Relaxed structures: Im-3m Nb(110) on Fm-3m Cu(110)

9 cells of Nb(110) on 8 of Cu(110), with [1-11] along [1-1-2]; the film is strained by +2.2% and +2.2% in the plane and −3.4% along its normal. The learned potential PET-MAD placed the film on the substrate, for up to three pairs of terminations. DFT then relaxed up to 6 Å on each side of the interface, with the rest of the substrate held and the rest of the film rigid, and the same atoms of each slab alone.

The interface (Cu80Nb45), relaxed in r2SCAN+rVV10:
125
Lattice="5.0479 7.1388 0 -5.0479 7.1388 0 0 0 35.84" pbc="T T F"
Cu -1.258 1.783 6.878
Cu -3.782 5.352 6.878
Cu -1.258 5.352 6.878
Cu 1.266 5.352 6.878
Cu -3.782 8.921 6.878
Cu -1.258 8.921 6.878
Cu 1.265 8.921 6.878
Cu -1.258 12.491 6.878
Cu -2.52 3.568 8.014
Cu 0.004 3.568 8.014
Cu -5.044 7.137 8.014
Cu -2.52 7.137 8.014
Cu 0.004 7.137 8.014
Cu 2.528 7.137 8.014
Cu -2.52 10.706 8.014
Cu 0.004 10.706 8.014
Cu -1.257 1.785 9.311
Cu -3.781 5.354 9.311
Cu -1.257 5.354 9.311
Cu 1.267 5.354 9.311
Cu -3.781 8.924 9.311
Cu -1.257 8.924 9.311
Cu 1.267 8.924 9.311
Cu -1.257 12.493 9.311
Cu -2.523 3.569 10.546
Cu 0.001 3.569 10.546
Cu -5.046 7.139 10.546
Cu -2.523 7.139 10.546
Cu 0.001 7.139 10.546
Cu 2.525 7.139 10.546
Cu -2.523 10.708 10.546
Cu 0.001 10.708 10.546
Cu -1.262 1.785 11.784
Cu 1.262 1.785 11.784
Cu -3.786 5.354 11.784
Cu -1.262 5.354 11.784
Cu 1.262 5.354 11.784
Cu 3.786 5.354 11.784
Cu -1.262 8.923 11.784
Cu 1.262 8.924 11.784
Cu -0.009 3.577 13.015
Cu -2.511 7.13 13.015
Cu 5.038 7.131 13.015
Cu -2.511 10.716 13.015
Cu 0.016 7.144 13.065
Cu 2.511 7.144 13.065
Cu 0.015 10.703 13.065
Cu 2.512 10.703 13.065
Cu -3.783 8.923 14.16
Cu 1.266 5.327 14.326
Cu -3.782 5.381 14.326
Cu -1.258 5.353 14.284
Cu -1.226 8.923 14.304
Cu 3.756 8.923 14.303
Cu -1.258 12.494 14.284
Cu 1.265 8.923 14.422
Cu -0.044 3.582 15.498
Cu -2.468 7.123 15.497
Cu 5.004 7.126 15.498
Cu -2.468 10.724 15.497
Cu -2.569 3.645 15.6
Cu 0.055 7.063 15.598
Cu 2.479 7.063 15.6
Cu 0.055 10.783 15.598
Cu -3.774 8.923 16.448
Cu -1.253 5.354 16.826
Cu -0.963 8.923 16.761
Cu 3.503 8.923 16.759
Cu -1.253 12.492 16.826
Cu 1.27 5.175 17.033
Cu -3.778 5.532 17.035
Cu 0.032 0.423 17.922
Cu 0.032 3.145 17.922
Cu -2.536 7.558 17.923
Cu 1.272 8.924 17.876
Cu -2.537 10.289 17.923
Cu -2.378 3.766 18.116
Cu -0.124 6.941 18.116
Cu 2.669 6.941 18.116
Cu -0.125 10.905 18.117
Nb -0.646 8.922 19.948
Nb 3.196 8.922 19.947
Nb -3.773 8.922 20.017
Nb -0.387 4.288 20.094
Nb 2.94 4.288 20.096
Nb -2.108 6.417 20.095
Nb -0.387 13.556 20.093
Nb 1.275 6.636 20.232
Nb 1.275 11.208 20.232
Nb -0.388 1.783 22.307
Nb -2.074 4.146 22.339
Nb 1.275 4.172 22.325
Nb -3.772 6.534 22.325
Nb -0.423 6.559 22.339
Nb 2.975 6.559 22.339
Nb -2.108 8.922 22.308
Nb 1.277 8.922 22.272
Nb -0.423 11.285 22.339
Nb -0.407 4.166 24.559
Nb -2.089 6.545 24.559
Nb 1.276 6.545 24.559
Nb -3.772 8.925 24.559
Nb -0.407 8.925 24.559
Nb 2.959 8.925 24.559
Nb -2.089 11.305 24.559
Nb 1.276 11.305 24.559
Nb -0.407 13.684 24.559
Nb -0.409 1.788 26.843
Nb -2.092 4.168 26.843
Nb 1.274 4.168 26.843
Nb -3.774 6.547 26.843
Nb -0.409 6.547 26.843
Nb 2.956 6.547 26.843
Nb -2.092 8.927 26.843
Nb 1.274 8.927 26.843
Nb -0.409 11.306 26.843
Nb 1.266 1.79 29.001
Nb -0.416 4.169 29.001
Nb 2.949 4.169 29.001
Nb -2.099 6.549 29.001
Nb 1.266 6.549 29.001
Nb 4.632 6.549 29.001
Nb -0.416 8.929 29.001
Nb 2.949 8.929 29.001
Nb 1.266 11.308 29.001

The strained slab of Im-3m Nb(110) alone (Nb45), relaxed in r2SCAN+rVV10:
45
Lattice="5.0479 7.1388 0 -5.0479 7.1388 0 0 0 22.4" pbc="T T F"
Nb -0.399 4.154 6.76
Nb -2.079 6.544 6.758
Nb 1.286 6.546 6.758
Nb -3.762 8.912 6.755
Nb -0.396 8.915 6.754
Nb 2.967 8.914 6.755
Nb -2.078 11.29 6.76
Nb 1.286 11.289 6.759
Nb -0.398 13.682 6.758
Nb -0.393 1.778 8.93
Nb -2.076 4.158 8.93
Nb 1.29 4.158 8.928
Nb -3.759 6.537 8.929
Nb -0.394 6.537 8.929
Nb 2.971 6.537 8.93
Nb -2.075 8.917 8.93
Nb 1.29 8.917 8.931
Nb -0.393 11.297 8.929
Nb -0.386 4.158 11.204
Nb -2.069 6.537 11.204
Nb 1.296 6.537 11.204
Nb -3.751 8.917 11.204
Nb -0.386 8.917 11.204
Nb 2.979 8.917 11.204
Nb -2.069 11.296 11.204
Nb 1.297 11.296 11.204
Nb -0.386 13.676 11.204
Nb -0.389 1.78 13.487
Nb -2.071 4.16 13.487
Nb 1.294 4.16 13.487
Nb -3.754 6.539 13.487
Nb -0.389 6.539 13.487
Nb 2.977 6.539 13.487
Nb -2.071 8.919 13.487
Nb 1.294 8.919 13.487
Nb -0.389 11.298 13.487
Nb -0.396 4.161 15.646
Nb -2.079 6.541 15.646
Nb 1.287 6.541 15.646
Nb -3.761 8.921 15.646
Nb -0.396 8.921 15.646
Nb 2.969 8.921 15.646
Nb -2.079 11.3 15.646
Nb 1.287 11.3 15.646
Nb -0.396 13.68 15.646
